Relaxed structures: Be2SSe

In Be2SSe, one S atom in 16 was replaced by P, As or Te. All runs used one cell of 64 atoms, in which the atoms and the lattice relaxed.

Be2SSe (P-4m2), relaxed in HSE06:
{"group": "P-4m2", "cell": {"a": 3.536, "c": 4.998}, "sites": [["Be", "2g", 0, 0.5, 0.2636], ["S", "1c", 0.5, 0.5, 0.5], ["Se", "1a", 0, 0, 0]]}

Be2SSe (P-4m2), relaxed in r2SCAN+D4:
{"group": "P-4m2", "cell": {"a": 3.535, "c": 4.996}, "sites": [["Be", "2g", 0, 0.5, 0.2635], ["S", "1c", 0.5, 0.5, 0.5], ["Se", "1a", 0, 0, 0]]}

P substituting for S in Be2SSe (P-4m2), 1 in 16, spin-polarized, relaxed in HSE06:
{"group": "I-42m", "cell": {"a": 10.034, "c": 19.915}, "sites": [["Be", "8i", 0.1237, 0.1237, 0.5593], ["Be", "8i", 0.1244, 0.1244, 0.81], ["Be", "8i", 0.125, 0.125, 0.3088], ["Be", "8i", 0.1314, 0.1314, 0.0566], ["Be", "16j", 0.124, 0.3749, 0.4406], ["Be", "16j", 0.1251, 0.3748, 0.1911], ["P", "2a", 0, 0, 0], ["S", "2b", 0, 0, 0.5], ["S", "4c", 0, 0.5, 0], ["S", "4d", 0, 0.5, 0.25], ["S", "4e", 0, 0, 0.2495], ["S", "8i", 0.246, 0.246, 0.4991], ["S", "8i", 0.2497, 0.2497, 0.7503], ["Se", "16j", 0.0003, 0.2498, 0.6254], ["Se", "16j", 0.0008, 0.2499, 0.1242]]}

P substituting for S in Be2SSe (P-4m2), 1 in 16, spin-polarized, relaxed in PBEsol:
{"group": "I-42m", "cell": {"a": 9.985, "c": 19.888}, "sites": [["Be", "8i", 0.1242, 0.1242, 0.559], ["Be", "8i", 0.1247, 0.1247, 0.8097], ["Be", "8i", 0.125, 0.125, 0.3088], ["Be", "8i", 0.1277, 0.1277, 0.0573], ["Be", "16j", 0.1248, 0.375, 0.4409], ["Be", "16j", 0.125, 0.3749, 0.6911], ["P", "2a", 0, 0, 0], ["S", "2b", 0, 0, 0.5], ["S", "4c", 0, 0.5, 0], ["S", "4d", 0, 0.5, 0.25], ["S", "4e", 0, 0, 0.2498], ["S", "8i", 0.2475, 0.2475, 0.4997], ["S", "8i", 0.2499, 0.2499, 0.7502], ["Se", "16j", 0.0001, 0.2499, 0.6252], ["Se", "16j", 0.0004, 0.2502, 0.1248]]}

P substituting for S in Be2SSe (P-4m2), 1 in 16, spin-polarized, relaxed in r2SCAN:
{"group": "I-42m", "cell": {"a": 10.064, "c": 19.976}, "sites": [["Be", "8i", 0.1237, 0.1237, 0.5593], ["Be", "8i", 0.1245, 0.1245, 0.81], ["Be", "8i", 0.125, 0.125, 0.3088], ["Be", "8i", 0.1307, 0.1307, 0.0565], ["Be", "16j", 0.1241, 0.3749, 0.4406], ["Be", "16j", 0.1252, 0.3748, 0.191], ["P", "2a", 0, 0, 0], ["S", "2b", 0, 0, 0.5], ["S", "4c", 0, 0.5, 0], ["S", "4d", 0, 0.5, 0.25], ["S", "4e", 0, 0, 0.2495], ["S", "8i", 0.2463, 0.2463, 0.4992], ["S", "8i", 0.2497, 0.2497, 0.7503], ["Se", "16j", 0.0003, 0.2498, 0.6254], ["Se", "16j", 0.0007, 0.25, 0.1243]]}

P substituting for S in Be2SSe (P-4m2), 1 in 16, spin-polarized, relaxed in r2SCAN+D4:
{"group": "I-42m", "cell": {"a": 10.03, "c": 19.908}, "sites": [["Be", "8i", 0.1237, 0.1237, 0.5593], ["Be", "8i", 0.1245, 0.1245, 0.81], ["Be", "8i", 0.125, 0.125, 0.3088], ["Be", "8i", 0.1307, 0.1307, 0.0565], ["Be", "16j", 0.1241, 0.3749, 0.4406], ["Be", "16j", 0.1251, 0.3748, 0.191], ["P", "2a", 0, 0, 0], ["S", "2b", 0, 0, 0.5], ["S", "4c", 0, 0.5, 0], ["S", "4d", 0, 0.5, 0.25], ["S", "4e", 0, 0, 0.2495], ["S", "8i", 0.2463, 0.2463, 0.4992], ["S", "8i", 0.2497, 0.2497, 0.7503], ["Se", "16j", 0.0003, 0.2498, 0.6254], ["Se", "16j", 0.0007, 0.25, 0.1243]]}

As substituting for S in Be2SSe (P-4m2), 1 in 16, spin-polarized, relaxed in HSE06:
{"group": "I-42m", "cell": {"a": 10.044, "c": 19.943}, "sites": [["As", "2a", 0, 0, 0], ["Be", "8i", 0.1231, 0.1231, 0.5593], ["Be", "8i", 0.1243, 0.1243, 0.8099], ["Be", "8i", 0.1251, 0.1251, 0.3088], ["Be", "8i", 0.1349, 0.1349, 0.0585], ["Be", "16j", 0.1239, 0.3749, 0.4406], ["Be", "16j", 0.1247, 0.3748, 0.6913], ["S", "2b", 0, 0, 0.5], ["S", "4c", 0, 0.5, 0], ["S", "4d", 0, 0.5, 0.25], ["S", "4e", 0, 0, 0.2496], ["S", "8i", 0.245, 0.245, 0.4991], ["S", "8i", 0.2496, 0.2496, 0.7504], ["Se", "16j", 0.0002, 0.2497, 0.6255], ["Se", "16j", 0.0009, 0.2509, 0.1247]]}

As substituting for S in Be2SSe (P-4m2), 1 in 16, spin-polarized, relaxed in PBEsol:
{"group": "I-42m", "cell": {"a": 10.015, "c": 19.861}, "sites": [["As", "2a", 0, 0, 0], ["Be", "8i", 0.1231, 0.1231, 0.5593], ["Be", "8i", 0.1243, 0.1243, 0.8098], ["Be", "8i", 0.1251, 0.1251, 0.3087], ["Be", "8i", 0.1343, 0.1343, 0.0582], ["Be", "16j", 0.1239, 0.3749, 0.4407], ["Be", "16j", 0.1248, 0.3747, 0.6913], ["S", "2b", 0, 0, 0.5], ["S", "4c", 0, 0.5, 0], ["S", "4d", 0, 0.5, 0.25], ["S", "4e", 0, 0, 0.2496], ["S", "8i", 0.245, 0.245, 0.4992], ["S", "8i", 0.2496, 0.2496, 0.7504], ["Se", "16j", 0.0002, 0.2497, 0.6255], ["Se", "16j", 0.0007, 0.2508, 0.1247]]}

As substituting for S in Be2SSe (P-4m2), 1 in 16, spin-polarized, relaxed in r2SCAN:
{"group": "I-42m", "cell": {"a": 10.077, "c": 20.005}, "sites": [["As", "2a", 0, 0, 0], ["Be", "8i", 0.1232, 0.1232, 0.5594], ["Be", "8i", 0.1243, 0.1243, 0.81], ["Be", "8i", 0.1251, 0.1251, 0.3088], ["Be", "8i", 0.1344, 0.1344, 0.0582], ["Be", "16j", 0.1239, 0.3749, 0.4405], ["Be", "16j", 0.1247, 0.3747, 0.6912], ["S", "2b", 0, 0, 0.5], ["S", "4c", 0, 0.5, 0], ["S", "4d", 0, 0.5, 0.25], ["S", "4e", 0, 0, 0.2495], ["S", "8i", 0.2452, 0.2452, 0.4992], ["S", "8i", 0.2496, 0.2496, 0.7503], ["Se", "16j", 0.0002, 0.2497, 0.6255], ["Se", "16j", 0.0008, 0.2509, 0.1247]]}

As substituting for S in Be2SSe (P-4m2), 1 in 16, spin-polarized, relaxed in r2SCAN+D4:
{"group": "I-42m", "cell": {"a": 10.044, "c": 19.931}, "sites": [["As", "2a", 0, 0, 0], ["Be", "8i", 0.1232, 0.1232, 0.5594], ["Be", "8i", 0.1243, 0.1243, 0.8099], ["Be", "8i", 0.1251, 0.1251, 0.3088], ["Be", "8i", 0.1345, 0.1345, 0.0582], ["Be", "16j", 0.1239, 0.3748, 0.4405], ["Be", "16j", 0.1247, 0.3747, 0.6912], ["S", "2b", 0, 0, 0.5], ["S", "4c", 0, 0.5, 0], ["S", "4d", 0, 0.5, 0.25], ["S", "4e", 0, 0, 0.2495], ["S", "8i", 0.245, 0.245, 0.4992], ["S", "8i", 0.2496, 0.2496, 0.7504], ["Se", "16j", 0.0002, 0.2497, 0.6255], ["Se", "16j", 0.0008, 0.2508, 0.1247]]}

Te substituting for S in Be2SSe (P-4m2), 1 in 16, relaxed in HSE06:
{"group": "I-42m", "cell": {"a": 10.05, "c": 20.093}, "sites": [["Be", "8i", 0.123, 0.123, 0.5593], ["Be", "8i", 0.1246, 0.1246, 0.8089], ["Be", "8i", 0.1254, 0.1254, 0.309], ["Be", "8i", 0.138, 0.138, 0.0651], ["Be", "16j", 0.1229, 0.3744, 0.6918], ["Be", "16j", 0.1243, 0.3749, 0.4408], ["S", "2b", 0, 0, 0.5], ["S", "4c", 0, 0.5, 0], ["S", "4d", 0, 0.5, 0.25], ["S", "4e", 0, 0, 0.25], ["S", "8i", 0.2459, 0.2459, 0.5001], ["S", "8i", 0.2495, 0.2495, 0.7501], ["Se", "16j", 0.0003, 0.2495, 0.3748], ["Se", "16j", 0.0004, 0.2538, 0.1268], ["Te", "2a", 0, 0, 0]]}

Te substituting for S in Be2SSe (P-4m2), 1 in 16, relaxed in PBEsol:
{"group": "I-42m", "cell": {"a": 10.017, "c": 20.024}, "sites": [["Be", "8i", 0.1229, 0.1229, 0.5592], ["Be", "8i", 0.1246, 0.1246, 0.8089], ["Be", "8i", 0.1254, 0.1254, 0.3089], ["Be", "8i", 0.1383, 0.1383, 0.0651], ["Be", "16j", 0.1228, 0.3743, 0.6919], ["Be", "16j", 0.1243, 0.3749, 0.4409], ["S", "2b", 0, 0, 0.5], ["S", "4c", 0, 0.5, 0], ["S", "4d", 0, 0.5, 0.25], ["S", "4e", 0, 0, 0.25], ["S", "8i", 0.2458, 0.2458, 0.5001], ["S", "8i", 0.2495, 0.2495, 0.7501], ["Se", "16j", 0.0003, 0.2539, 0.1269], ["Se", "16j", 0.0003, 0.2495, 0.3748], ["Te", "2a", 0, 0, 0]]}

Te substituting for S in Be2SSe (P-4m2), 1 in 16, relaxed in r2SCAN:
{"group": "I-42m", "cell": {"a": 10.083, "c": 20.158}, "sites": [["Be", "8i", 0.123, 0.123, 0.5593], ["Be", "8i", 0.1246, 0.1246, 0.809], ["Be", "8i", 0.1254, 0.1254, 0.309], ["Be", "8i", 0.138, 0.138, 0.0651], ["Be", "16j", 0.1229, 0.3745, 0.6917], ["Be", "16j", 0.1242, 0.3749, 0.4407], ["S", "2b", 0, 0, 0.5], ["S", "4c", 0, 0.5, 0], ["S", "4d", 0, 0.5, 0.25], ["S", "4e", 0, 0, 0.25], ["S", "8i", 0.2459, 0.2459, 0.5002], ["S", "8i", 0.2495, 0.2495, 0.7501], ["Se", "16j", 0.0003, 0.2494, 0.3748], ["Se", "16j", 0.0004, 0.2538, 0.1269], ["Te", "2a", 0, 0, 0]]}

Te substituting for S in Be2SSe (P-4m2), 1 in 16, relaxed in r2SCAN+D4:
{"group": "I-42m", "cell": {"a": 10.048, "c": 20.087}, "sites": [["Be", "8i", 0.123, 0.123, 0.5593], ["Be", "8i", 0.1246, 0.1246, 0.809], ["Be", "8i", 0.1254, 0.1254, 0.309], ["Be", "8i", 0.1381, 0.1381, 0.0651], ["Be", "16j", 0.1229, 0.3744, 0.6918], ["Be", "16j", 0.1242, 0.3749, 0.4407], ["S", "2b", 0, 0, 0.5], ["S", "4c", 0, 0.5, 0], ["S", "4d", 0, 0.5, 0.25], ["S", "4e", 0, 0, 0.25], ["S", "8i", 0.2458, 0.2458, 0.5001], ["S", "8i", 0.2495, 0.2495, 0.7501], ["Se", "16j", 0.0003, 0.2494, 0.3748], ["Se", "16j", 0.0003, 0.2539, 0.1269], ["Te", "2a", 0, 0, 0]]}
